Relaxed crystal structures

CsSnI2Br (Pnma), relaxed in r2SCAN+rVV10:
{"group": "Pnma", "cell": {"a": 8.713, "b": 11.41, "c": 8.663}, "sites": [["Cs", "4c", 0.0556, 0.25, 1.0138], ["Sn", "4b", 0, 0, 0.5], ["Br", "4c", 0.4841, 0.25, 0.0728], ["I", "8d", 0.2827, 0.0411, 0.7166]]}

Y2GeIBr (P3m1), relaxed in r2SCAN+rVV10:
{"group": "P3m1", "cell": {"a": 4.169, "c": 10.196}, "sites": [["Ge", "1a", 0, 0, 0], ["Y", "1b", "1/3", "2/3", 0.1532], ["Y", "1c", "2/3", "1/3", 0.8453], ["I", "1c", "2/3", "1/3", 0.3513], ["Br", "1b", "1/3", "2/3", 0.6759]]}

Y2SiIBr (P3m1), relaxed in r2SCAN+rVV10:
{"group": "P3m1", "cell": {"a": 4.155, "c": 10.212}, "sites": [["Si", "1a", 0, 0, 0], ["Y", "1b", "1/3", "2/3", 0.1531], ["Y", "1c", "2/3", "1/3", 0.8454], ["I", "1c", "2/3", "1/3", 0.3513], ["Br", "1b", "1/3", "2/3", 0.6758]]}

Y2SiIBr (P3m1), relaxed in r2SCAN:
{"group": "P3m1", "cell": {"a": 4.177, "c": 10.52}, "sites": [["Si", "1a", 0, 0, 0], ["Y", "1b", "1/3", "2/3", 0.1485], ["Y", "1c", "2/3", "1/3", 0.8501], ["I", "1c", "2/3", "1/3", 0.3413], ["Br", "1b", "1/3", "2/3", 0.6851]]}
